Relaxed structures from a DFT study of a free-standing 1.21 nm thick (100) film of Co (Fm-3m); 7 atomic layers

They can include metastable forms, forms that only their symmetry keeps from distorting, and reference structures, such as a clean host or a free molecule. Many lattices were held, and may come from another functional.

A film (7 Co atoms, net moment 11.7 μB), relaxed in PBEsol:
7
Lattice="2.4482 0 0 0 2.4482 0 0 0 25.4" pbc="T T F"
Co 0 0 7.556
Co 1.224 1.224 9.222
Co 0 0 10.974
Co 1.224 1.224 12.7
Co 0 0 14.426
Co 1.224 1.224 16.178
Co 0 0 17.844
